Relaxed structures from a DFT study of these cases:
- Cu on Si's site in CoSi2 (Fm-3m)
- Cu on Co's site in CoSi2 (Fm-3m)
- interstitial Cu in CoSi2 (Fm-3m)

They can include metastable forms and reference structures, such as a clean host or a free molecule. Learned potentials proposed many of the starting structures, and made any amorphous part.

A periodic cell (Co64CuSi128), relaxed in r2SCAN:
193
Lattice="0 10.632 10.632 10.632 0 10.632 10.632 10.632 0" pbc="T T T"
Co 7.974 7.974 0.005
Co 2.658 2.658 0.094
Si 1.233 1.233 1.233
Si 4.083 4.083 1.233
Si 6.653 6.653 1.332
Si 9.295 9.295 1.332
Co 2.658 0.094 2.658
Co 0.094 2.658 2.658
Cu 2.658 2.658 2.658
Co 5.222 2.658 2.658
Co 2.658 5.222 2.658
Si 6.643 3.987 3.987
Si 3.987 6.643 3.987
Si 9.304 6.644 3.98
Si 6.653 6.653 3.984
Si 6.644 9.304 3.98
Si 9.295 9.295 3.984
Si 11.961 9.305 3.987
Si 9.305 11.961 3.987
Si 4.083 1.233 4.083
Si 1.233 4.083 4.083
Si 4.083 4.083 4.083
Si 11.865 11.865 4.083
Co 2.658 2.658 5.222
Co 10.631 5.317 5.317
Co 7.974 7.974 5.311
Co 5.317 10.631 5.317
Co 5.354 5.354 5.354
Co 10.594 10.594 5.354
Si 3.987 3.987 6.643
Si 9.304 3.98 6.644
Si 9.305 6.643 6.643
Si 11.968 6.644 6.644
Si 3.98 9.304 6.644
Si 6.643 9.305 6.643
Si 6.644 11.968 6.644
Si 11.961 11.961 6.643
Si 14.619 11.961 6.643
Si 11.961 14.619 6.643
Si 6.653 1.332 6.653
Si 6.653 3.984 6.653
Si 1.332 6.653 6.653
Si 3.984 6.653 6.653
Si 6.665 6.665 6.665
Si 9.283 9.283 6.665
Si 11.964 9.295 6.653
Si 14.616 9.295 6.653
Si 9.295 11.964 6.653
Si 9.295 14.616 6.653
Co 7.974 0.005 7.974
Co 7.974 5.311 7.974
Co 0.005 7.974 7.974
Co 5.311 7.974 7.974
Co 10.637 7.974 7.974
Co 15.943 7.974 7.974
Co 7.974 10.637 7.974
Co 13.29 10.644 7.966
Co 10.644 13.29 7.966
Co 15.935 13.29 7.966
Co 7.974 15.943 7.974
Co 13.29 15.935 7.966
Si 9.295 1.332 9.295
Si 6.644 3.98 9.304
Si 9.295 3.984 9.295
Si 11.961 3.987 9.305
Si 3.98 6.644 9.304
Si 6.643 6.643 9.305
Si 9.283 6.665 9.283
Si 11.964 6.653 9.295
Si 14.616 6.653 9.295
Si 1.332 9.295 9.295
Si 3.984 9.295 9.295
Si 6.665 9.283 9.283
Si 9.305 9.305 9.305
Si 11.968 9.304 9.304
Si 14.612 9.304 9.304
Si 17.275 9.305 9.305
Si 3.987 11.961 9.305
Si 6.653 11.964 9.295
Si 9.304 11.968 9.304
Si 11.961 11.961 9.31
Si 14.619 11.961 9.31
Si 17.276 11.968 9.304
Si 6.653 14.616 9.295
Si 9.304 14.612 9.304
Si 11.961 14.619 9.31
Si 14.619 14.619 9.31
Si 9.305 17.275 9.305
Si 11.968 17.276 9.304
Co 5.317 5.317 10.631
Co 10.594 5.354 10.594
Co 7.974 7.974 10.637
Co 13.29 7.966 10.644
Co 5.354 10.594 10.594
Co 10.631 10.631 10.631
Co 15.949 10.631 10.631
Co 7.966 13.29 10.644
Co 13.29 13.29 10.634
Co 18.614 13.29 10.644
Co 10.631 15.949 10.631
Co 13.29 18.614 10.644
Si 11.865 4.083 11.865
Si 4.083 11.865 11.865
Si 9.305 3.987 11.961
Si 6.644 6.644 11.968
Si 11.961 6.643 11.961
Si 14.619 6.643 11.961
Si 9.295 6.653 11.964
Si 3.987 9.305 11.961
Si 6.653 9.295 11.964
Si 9.304 9.304 11.968
Si 11.961 9.31 11.961
Si 14.619 9.31 11.961
Si 17.276 9.304 11.968
Si 6.643 11.961 11.961
Si 9.31 11.961 11.961
Si 11.959 11.959 11.959
Si 14.621 11.959 11.959
Si 17.27 11.961 11.961
Si 19.937 11.961 11.961
Si 6.643 14.619 11.961
Si 9.31 14.619 11.961
Si 11.959 14.621 11.959
Si 14.621 14.621 11.959
Si 17.27 14.619 11.961
Si 9.304 17.276 11.968
Si 11.961 17.27 11.961
Si 14.619 17.27 11.961
Si 11.961 19.937 11.961
Co 10.644 7.966 13.29
Co 15.935 7.966 13.29
Co 7.966 10.644 13.29
Co 13.29 10.634 13.29
Co 18.614 10.644 13.29
Co 10.634 13.29 13.29
Co 15.946 13.29 13.29
Co 7.966 15.935 13.29
Co 13.29 15.946 13.29
Co 18.614 15.935 13.29
Co 10.644 18.614 13.29
Co 15.935 18.614 13.29
Si 11.961 6.643 14.619
Si 9.295 6.653 14.616
Si 6.653 9.295 14.616
Si 9.304 9.304 14.612
Si 11.961 9.31 14.619
Si 14.619 9.31 14.619
Si 6.643 11.961 14.619
Si 9.31 11.961 14.619
Si 11.959 11.959 14.621
Si 14.621 11.959 14.621
Si 17.27 11.961 14.619
Si 9.31 14.619 14.619
Si 11.959 14.621 14.621
Si 14.621 14.621 14.621
Si 17.27 14.619 14.619
Si 19.937 14.619 14.619
Si 11.961 17.27 14.619
Si 14.619 17.27 14.619
Si 17.276 17.276 14.612
Si 14.619 19.937 14.619
Co 7.974 7.974 15.943
Co 13.29 7.966 15.935
Co 10.631 10.631 15.949
Co 7.966 13.29 15.935
Co 13.29 13.29 15.946
Co 18.614 13.29 15.935
Co 15.949 15.949 15.949
Co 13.29 18.614 15.935
Co 21.226 15.986 15.986
Co 15.986 21.226 15.986
Si 9.305 9.305 17.275
Si 11.968 9.304 17.276
Si 9.304 11.968 17.276
Si 11.961 11.961 17.27
Si 14.619 11.961 17.27
Si 11.961 14.619 17.27
Si 14.619 14.619 17.27
Si 17.276 14.612 17.276
Si 14.612 17.276 17.276
Si 17.275 17.275 17.275
Si 19.915 17.297 17.297
Si 17.297 19.915 17.297
Co 13.29 10.644 18.614
Co 10.644 13.29 18.614
Co 15.935 13.29 18.614
Co 13.29 15.935 18.614
Si 11.961 11.961 19.937
Si 14.619 14.619 19.937
Si 17.297 17.297 19.915
Si 19.915 19.915 19.915
Co 15.986 15.986 21.226
Co 21.226 21.226 21.226

A periodic cell (Co63CuSi128), relaxed in r2SCAN:
192
Lattice="0 10.632 10.632 10.632 0 10.632 10.632 10.632 0" pbc="T T T"
Cu 0 0 0
Co 2.654 2.654 0
Co 5.316 5.316 0
Co 7.977 7.977 0
Si 3.988 3.988 1.328
Si 6.644 6.644 1.328
Si 1.372 1.372 1.372
Si 9.26 9.26 1.372
Co 2.654 0 2.654
Co 0 2.654 2.654
Co 5.317 2.659 2.659
Co 2.659 5.317 2.659
Co 7.973 5.315 2.659
Co 5.315 7.973 2.659
Co 10.632 7.977 2.654
Co 7.977 10.632 2.654
Si 3.988 1.328 3.988
Si 1.328 3.988 3.988
Si 3.987 3.987 3.987
Si 6.645 3.987 3.987
Si 3.987 6.645 3.987
Si 6.645 6.645 3.987
Si 9.304 6.644 3.988
Si 6.644 9.304 3.988
Si 9.301 9.301 4
Si 11.963 9.301 4
Si 9.301 11.963 4
Si 11.963 11.963 4
Co 5.316 0 5.316
Co 2.659 2.659 5.317
Co 7.973 2.659 5.315
Co 0 5.316 5.316
Co 5.316 5.316 5.316
Co 10.632 5.316 5.316
Co 2.659 7.973 5.315
Co 7.973 7.973 5.317
Co 13.291 7.973 5.317
Co 5.316 10.632 5.316
Co 10.632 10.632 5.317
Co 7.973 13.291 5.317
Si 6.644 1.328 6.644
Si 3.987 3.987 6.645
Si 6.645 3.987 6.645
Si 9.304 3.988 6.644
Si 1.328 6.644 6.644
Si 3.987 6.645 6.645
Si 6.645 6.645 6.645
Si 9.303 6.645 6.645
Si 11.96 6.645 6.645
Si 3.988 9.304 6.644
Si 6.645 9.303 6.645
Si 9.302 9.302 6.647
Si 11.962 9.302 6.647
Si 14.618 9.303 6.645
Si 6.645 11.96 6.645
Si 9.302 11.962 6.647
Si 11.962 11.962 6.647
Si 14.618 11.96 6.645
Si 9.303 14.618 6.645
Si 11.96 14.618 6.645
Co 7.977 0 7.977
Co 5.315 2.659 7.973
Co 10.632 2.654 7.977
Co 2.659 5.315 7.973
Co 7.973 5.317 7.973
Co 13.291 5.317 7.973
Co 0 7.977 7.977
Co 5.317 7.973 7.973
Co 10.632 7.974 7.974
Co 15.947 7.973 7.973
Co 2.654 10.632 7.977
Co 7.974 10.632 7.974
Co 13.289 10.632 7.974
Co 5.317 13.291 7.973
Co 10.632 13.289 7.974
Co 7.973 15.947 7.973
Si 9.26 1.372 9.26
Si 6.644 3.988 9.304
Si 9.301 4 9.301
Si 11.963 4 9.301
Si 3.988 6.644 9.304
Si 6.645 6.645 9.303
Si 9.302 6.647 9.302
Si 11.962 6.647 9.302
Si 14.618 6.645 9.303
Si 1.372 9.26 9.26
Si 4 9.301 9.301
Si 6.647 9.302 9.302
Si 9.303 9.303 9.303
Si 11.961 9.303 9.303
Si 14.617 9.302 9.302
Si 17.264 9.301 9.301
Si 4 11.963 9.301
Si 6.647 11.962 9.302
Si 9.303 11.961 9.303
Si 11.961 11.961 9.303
Si 14.617 11.962 9.302
Si 17.264 11.963 9.301
Si 6.645 14.618 9.303
Si 9.302 14.617 9.302
Si 11.962 14.617 9.302
Si 14.618 14.618 9.303
Si 9.301 17.264 9.301
Si 11.963 17.264 9.301
Co 7.977 2.654 10.632
Co 5.316 5.316 10.632
Co 10.632 5.317 10.632
Co 2.654 7.977 10.632
Co 7.974 7.974 10.632
Co 13.289 7.974 10.632
Co 5.317 10.632 10.632
Co 10.632 10.632 10.632
Co 15.947 10.632 10.632
Co 7.974 13.289 10.632
Co 13.289 13.289 10.632
Co 10.632 15.947 10.632
Si 9.301 4 11.963
Si 11.963 4 11.963
Si 6.645 6.645 11.96
Si 9.302 6.647 11.962
Si 11.962 6.647 11.962
Si 14.618 6.645 11.96
Si 4 9.301 11.963
Si 6.647 9.302 11.962
Si 9.303 9.303 11.961
Si 11.961 9.303 11.961
Si 14.617 9.302 11.962
Si 17.264 9.301 11.963
Si 4 11.963 11.963
Si 6.647 11.962 11.962
Si 9.303 11.961 11.961
Si 11.961 11.961 11.961
Si 14.617 11.962 11.962
Si 17.264 11.963 11.963
Si 19.892 12.004 12.004
Si 6.645 14.618 11.96
Si 9.302 14.617 11.962
Si 11.962 14.617 11.962
Si 14.618 14.618 11.96
Si 17.276 14.62 11.96
Si 9.301 17.264 11.963
Si 11.963 17.264 11.963
Si 14.62 17.276 11.96
Si 12.004 19.892 12.004
Co 7.973 5.317 13.291
Co 5.317 7.973 13.291
Co 10.632 7.974 13.289
Co 7.974 10.632 13.289
Co 13.289 10.632 13.289
Co 10.632 13.289 13.289
Co 15.947 13.291 13.291
Co 13.291 15.947 13.291
Si 9.303 6.645 14.618
Si 11.96 6.645 14.618
Si 6.645 9.303 14.618
Si 9.302 9.302 14.617
Si 11.962 9.302 14.617
Si 14.618 9.303 14.618
Si 6.645 11.96 14.618
Si 9.302 11.962 14.617
Si 11.962 11.962 14.617
Si 14.618 11.96 14.618
Si 17.276 11.96 14.62
Si 9.303 14.618 14.618
Si 11.96 14.618 14.618
Si 14.619 14.619 14.619
Si 17.277 14.619 14.619
Si 19.936 14.62 14.62
Si 11.96 17.276 14.62
Si 14.619 17.277 14.619
Si 17.277 17.277 14.619
Si 14.62 19.936 14.62
Co 7.973 7.973 15.947
Co 10.632 10.632 15.947
Co 13.291 13.291 15.947
Co 15.948 15.948 15.948
Si 9.301 9.301 17.264
Si 11.963 9.301 17.264
Si 9.301 11.963 17.264
Si 11.963 11.963 17.264
Si 14.62 11.96 17.276
Si 11.96 14.62 17.276
Si 14.619 14.619 17.277
Si 17.277 14.619 17.277
Si 14.619 17.277 17.277
Si 17.277 17.277 17.277
Si 19.936 17.276 17.276
Si 17.276 19.936 17.276
Si 12.004 12.004 19.892
Si 14.62 14.62 19.936
Si 17.276 17.276 19.936
Si 19.892 19.892 19.892

A periodic cell (Co64CuSi127), relaxed in r2SCAN:
192
Lattice="0 10.632 10.632 10.632 0 10.632 10.632 10.632 0" pbc="T T T"
Cu 1.329 1.329 1.329
Si 3.994 3.994 1.332
Si 6.645 6.645 1.325
Si 9.296 9.296 1.332
Co 5.319 2.664 2.664
Co 2.664 5.319 2.664
Co 7.974 5.316 2.656
Co 5.316 7.974 2.656
Co 10.626 7.971 2.664
Co 7.971 10.626 2.664
Si 3.994 1.332 3.994
Si 1.332 3.994 3.994
Si 3.994 3.994 3.994
Si 6.648 3.99 3.99
Si 3.99 6.648 3.99
Si 6.645 6.645 3.984
Si 9.3 6.642 3.99
Si 6.642 9.3 3.99
Si 9.296 9.296 3.994
Si 11.958 9.296 3.994
Si 9.296 11.958 3.994
Si 11.961 11.961 4.003
Co 2.664 2.664 5.319
Co 7.974 2.656 5.316
Co 5.319 5.319 5.319
Co 10.634 5.316 5.316
Co 2.656 7.974 5.316
Co 7.97 7.97 5.319
Co 5.316 10.634 5.316
Co 10.626 10.626 5.319
Si 6.645 1.325 6.645
Si 3.99 3.99 6.648
Si 6.645 3.984 6.645
Si 9.3 3.99 6.642
Si 1.325 6.645 6.645
Si 3.984 6.645 6.645
Si 6.645 6.645 6.645
Si 9.306 6.645 6.645
Si 11.965 6.645 6.645
Si 3.99 9.3 6.642
Si 6.645 9.306 6.645
Si 9.3 9.3 6.648
Si 11.962 9.302 6.646
Si 14.618 9.304 6.646
Si 6.645 11.965 6.645
Si 9.302 11.962 6.646
Si 11.961 11.961 6.642
Si 14.62 11.96 6.646
Si 9.304 14.618 6.646
Si 11.96 14.62 6.646
Co 5.316 2.656 7.974
Co 10.626 2.664 7.971
Co 2.656 5.316 7.974
Co 7.97 5.319 7.97
Co 5.319 7.97 7.97
Co 10.634 7.974 7.974
Co 15.947 7.975 7.975
Co 2.664 10.626 7.971
Co 7.974 10.634 7.974
Co 13.289 10.633 7.974
Co 10.633 13.289 7.974
Co 7.975 15.947 7.975
Si 9.296 1.332 9.296
Si 6.642 3.99 9.3
Si 9.296 3.994 9.296
Si 11.958 3.994 9.296
Si 3.99 6.642 9.3
Si 6.645 6.645 9.306
Si 9.3 6.648 9.3
Si 11.962 6.646 9.302
Si 14.618 6.646 9.304
Si 1.332 9.296 9.296
Si 3.994 9.296 9.296
Si 6.648 9.3 9.3
Si 9.302 9.302 9.302
Si 11.962 9.303 9.303
Si 14.619 9.303 9.303
Si 17.276 9.304 9.304
Si 3.994 11.958 9.296
Si 6.646 11.962 9.302
Si 9.303 11.962 9.303
Si 11.961 11.961 9.304
Si 14.619 11.96 9.303
Si 17.276 11.96 9.302
Si 6.646 14.618 9.304
Si 9.303 14.619 9.303
Si 11.96 14.619 9.303
Si 14.62 14.62 9.302
Si 9.304 17.276 9.304
Si 11.96 17.276 9.302
Co 7.971 2.664 10.626
Co 5.316 5.316 10.634
Co 10.626 5.319 10.626
Co 2.664 7.971 10.626
Co 7.974 7.974 10.634
Co 13.289 7.974 10.633
Co 5.319 10.626 10.626
Co 10.631 10.631 10.631
Co 15.948 10.633 10.633
Co 7.974 13.289 10.633
Co 13.291 13.291 10.631
Co 10.633 15.948 10.633
Si 9.296 3.994 11.958
Si 11.961 4.003 11.961
Si 6.645 6.645 11.965
Si 9.302 6.646 11.962
Si 11.961 6.642 11.961
Si 14.62 6.646 11.96
Si 3.994 9.296 11.958
Si 6.646 9.302 11.962
Si 9.303 9.303 11.962
Si 11.961 9.304 11.961
Si 14.619 9.303 11.96
Si 17.276 9.302 11.96
Si 4.003 11.961 11.961
Si 6.642 11.961 11.961
Si 9.304 11.961 11.961
Si 11.961 11.961 11.961
Si 14.618 11.961 11.961
Si 17.28 11.961 11.961
Si 19.919 11.961 11.961
Si 6.646 14.62 11.96
Si 9.303 14.619 11.96
Si 11.961 14.618 11.961
Si 14.619 14.619 11.962
Si 17.276 14.62 11.962
Si 9.302 17.276 11.96
Si 11.961 17.28 11.961
Si 14.62 17.276 11.962
Si 11.961 19.919 11.961
Co 10.633 7.974 13.289
Co 7.974 10.633 13.289
Co 13.291 10.631 13.291
Co 10.631 13.291 13.291
Co 15.948 13.289 13.289
Co 21.251 13.303 13.303
Co 13.289 15.948 13.289
Co 18.608 15.946 13.292
Co 15.946 18.608 13.292
Co 13.303 21.251 13.303
Si 9.304 6.646 14.618
Si 11.96 6.646 14.62
Si 6.646 9.304 14.618
Si 9.303 9.303 14.619
Si 11.96 9.303 14.619
Si 14.62 9.302 14.62
Si 6.646 11.96 14.62
Si 9.303 11.96 14.619
Si 11.961 11.961 14.618
Si 14.619 11.962 14.619
Si 17.276 11.962 14.62
Si 9.302 14.62 14.62
Si 11.962 14.619 14.619
Si 14.619 14.619 14.619
Si 17.276 14.618 14.618
Si 19.938 14.616 14.616
Si 11.962 17.276 14.62
Si 14.618 17.276 14.618
Si 17.277 17.277 14.618
Si 14.616 19.938 14.616
Co 7.975 7.975 15.947
Co 10.633 10.633 15.948
Co 13.289 13.289 15.948
Co 18.608 13.292 15.946
Co 15.947 15.947 15.947
Co 21.261 15.946 15.946
Co 13.292 18.608 15.946
Co 15.946 21.261 15.946
Si 9.304 9.304 17.276
Si 11.96 9.302 17.276
Si 9.302 11.96 17.276
Si 11.961 11.961 17.28
Si 14.62 11.962 17.276
Si 11.962 14.62 17.276
Si 14.618 14.618 17.276
Si 17.277 14.618 17.277
Si 14.618 17.277 17.277
Si 17.277 17.277 17.277
Si 19.936 17.277 17.277
Si 17.277 19.936 17.277
Co 15.946 13.292 18.608
Co 13.292 15.946 18.608
Co 21.261 18.608 18.608
Co 18.608 21.261 18.608
Si 11.961 11.961 19.919
Si 14.616 14.616 19.938
Si 17.277 17.277 19.936
Si 19.938 19.938 19.938
Co 13.303 13.303 21.251
Co 15.946 15.946 21.261
Co 18.608 18.608 21.261
Co 21.251 21.251 21.251
